Relaxed structures: Fm-3m Ag(100) on I-42m Cu2CdGeTe4(001)

9 cells of Ag(100) on 2 of Cu2CdGeTe4(001), with [01-1] along [110]; the film is strained by +0.5% and +0.5% in the plane and −0.7% along its normal. The learned potential PET-MAD placed the film on the substrate, for up to three pairs of terminations. DFT then relaxed up to 6 Å on each side of the interface, with the rest of the substrate held and the rest of the film rigid, and the same atoms of each slab alone.

The interface (Ag54Cd8Cu16Ge8Te32), relaxed in r2SCAN+rVV10:
118
Lattice="6.1527 6.1527 0 -6.1527 6.1527 0 0 0 48" pbc="T T F"
Te -1.225 1.585 7.106
Te 1.264 4.595 7.107
Cu -3.073 6.184 7.065
Cu 3.08 6.184 7.065
Te -1.225 7.737 7.106
Te 1.264 10.747 7.107
Cd -3.078 9.22 8.681
Cd 3.074 9.22 8.681
Ge -0.003 6.15 8.797
Ge 6.15 6.15 8.797
Te -1.479 4.692 10.404
Te 4.674 4.692 10.404
Te -4.682 7.609 10.406
Te 1.471 7.609 10.406
Cu 0 3.076 11.739
Cu -3.076 6.153 11.739
Cu 3.076 6.153 11.739
Cu 0 9.229 11.739
Te -1.626 1.626 13.079
Te -4.527 4.527 13.079
Te 1.626 4.527 13.079
Te -1.626 7.779 13.079
Cd 0 0 14.723
Ge -3.076 3.076 14.723
Ge 3.076 3.076 14.723
Cd 0 6.153 14.723
Te 1.626 1.626 16.367
Te -1.626 4.527 16.367
Te 4.527 4.527 16.367
Te 1.626 7.779 16.367
Cu 0 3.076 17.708
Cu -3.076 6.153 17.708
Cu 3.076 6.153 17.708
Cu 0 9.229 17.708
Te -1.45 1.45 19.048
Te -4.702 4.702 19.048
Te 1.45 4.702 19.048
Te -1.45 7.603 19.048
Ge 0 0 20.692
Cd -3.076 3.076 20.692
Cd 3.076 3.076 20.692
Ge 0 6.153 20.692
Te 1.45 1.45 22.336
Te -1.45 4.702 22.336
Te 4.702 4.702 22.336
Te 1.45 7.603 22.336
Cu 0 3.076 23.676
Cu -3.076 6.153 23.676
Cu 3.076 6.153 23.676
Cu 0 9.229 23.676
Te -1.622 1.625 24.994
Te 1.596 4.534 25.009
Te -1.589 7.767 25.013
Te 1.623 10.677 24.995
Cd 6.148 6.147 26.616
Cd 0.007 6.151 26.715
Ge -3.076 9.226 26.655
Ge 3.073 9.221 26.711
Te -4.086 7.3 28.243
Te 4.089 4.989 28.263
Te -1.363 4.326 28.471
Te 1.388 7.947 28.503
Cu -0.01 2.249 29.138
Cu -0.037 9.961 29.151
Ag -2.129 6.062 30.824
Ag 2.055 6.11 30.836
Ag -0.026 12.255 30.769
Ag -4.125 8.171 30.93
Ag 4.101 8.15 30.856
Ag -2.087 10.17 30.93
Ag 1.99 10.184 30.87
Ag 0.034 4.12 30.994
Ag -0.107 8.054 30.985
Ag -0.028 1.983 32.891
Ag -2.106 4.043 32.891
Ag 2.047 4.068 32.908
Ag -4.155 6.072 32.866
Ag -0.034 6.091 32.937
Ag 4.095 6.112 32.868
Ag -2.108 8.113 32.906
Ag 2.039 8.134 32.89
Ag -0.036 10.198 32.889
Ag -0.029 4.039 34.929
Ag -2.096 6.083 34.938
Ag 2.031 6.097 34.938
Ag -4.138 8.139 34.931
Ag -0.033 8.142 34.929
Ag 4.076 8.141 34.937
Ag -2.077 10.194 34.931
Ag 2.013 10.191 34.936
Ag -0.031 12.244 34.923
Ag -0.031 1.988 36.976
Ag -2.082 4.039 36.976
Ag 2.019 4.039 36.976
Ag -4.133 6.09 36.976
Ag -0.032 6.09 36.976
Ag 4.07 6.09 36.976
Ag -2.082 8.141 36.976
Ag 2.019 8.141 36.976
Ag -0.031 10.192 36.976
Ag -0.035 4.037 39.011
Ag -2.086 6.088 39.011
Ag 2.015 6.088 39.011
Ag -4.137 8.139 39.011
Ag -0.035 8.139 39.011
Ag 4.066 8.139 39.011
Ag -2.086 10.19 39.011
Ag 2.015 10.19 39.011
Ag -0.035 12.241 39.011
Ag -0.036 1.988 41.004
Ag -2.087 4.039 41.004
Ag 2.015 4.039 41.004
Ag -4.138 6.09 41.004
Ag -0.036 6.09 41.004
Ag 4.066 6.09 41.004
Ag -2.087 8.141 41.004
Ag 2.015 8.141 41.004
Ag -0.036 10.192 41.004

The strained slab of Fm-3m Ag(100) alone (Ag54), relaxed in r2SCAN+rVV10:
54
Lattice="6.1527 6.1527 0 -6.1527 6.1527 0 0 0 24" pbc="T T F"
Ag -0.026 4.037 6.964
Ag -2.077 6.087 6.964
Ag 2.025 6.087 6.964
Ag -4.128 8.138 6.964
Ag -0.026 8.138 6.964
Ag 4.076 8.138 6.964
Ag -2.077 10.189 6.964
Ag 2.025 10.189 6.964
Ag -0.026 12.24 6.964
Ag -0.026 1.985 8.94
Ag -2.076 4.036 8.94
Ag 2.025 4.036 8.94
Ag -4.127 6.087 8.94
Ag -0.026 6.087 8.94
Ag 4.076 6.087 8.94
Ag -2.076 8.138 8.94
Ag 2.025 8.138 8.94
Ag -0.026 10.189 8.94
Ag -0.025 4.036 10.964
Ag -2.075 6.087 10.964
Ag 2.026 6.087 10.964
Ag -4.126 8.138 10.964
Ag -0.025 8.138 10.964
Ag 4.077 8.138 10.964
Ag -2.075 10.189 10.964
Ag 2.026 10.189 10.964
Ag -0.025 12.239 10.964
Ag -0.024 1.985 13.012
Ag -2.075 4.035 13.012
Ag 2.027 4.035 13.012
Ag -4.126 6.086 13.012
Ag -0.024 6.086 13.012
Ag 4.078 6.086 13.012
Ag -2.075 8.137 13.012
Ag 2.027 8.137 13.012
Ag -0.024 10.188 13.012
Ag -0.028 4.034 15.047
Ag -2.079 6.085 15.047
Ag 2.023 6.085 15.047
Ag -4.129 8.135 15.047
Ag -0.028 8.135 15.047
Ag 4.074 8.135 15.047
Ag -2.078 10.186 15.047
Ag 2.023 10.186 15.047
Ag -0.028 12.237 15.047
Ag -0.028 1.984 17.04
Ag -2.079 4.035 17.04
Ag 2.023 4.035 17.04
Ag -4.13 6.086 17.04
Ag -0.028 6.086 17.04
Ag 4.074 6.086 17.04
Ag -2.079 8.137 17.04
Ag 2.023 8.137 17.04
Ag -0.028 10.188 17.04
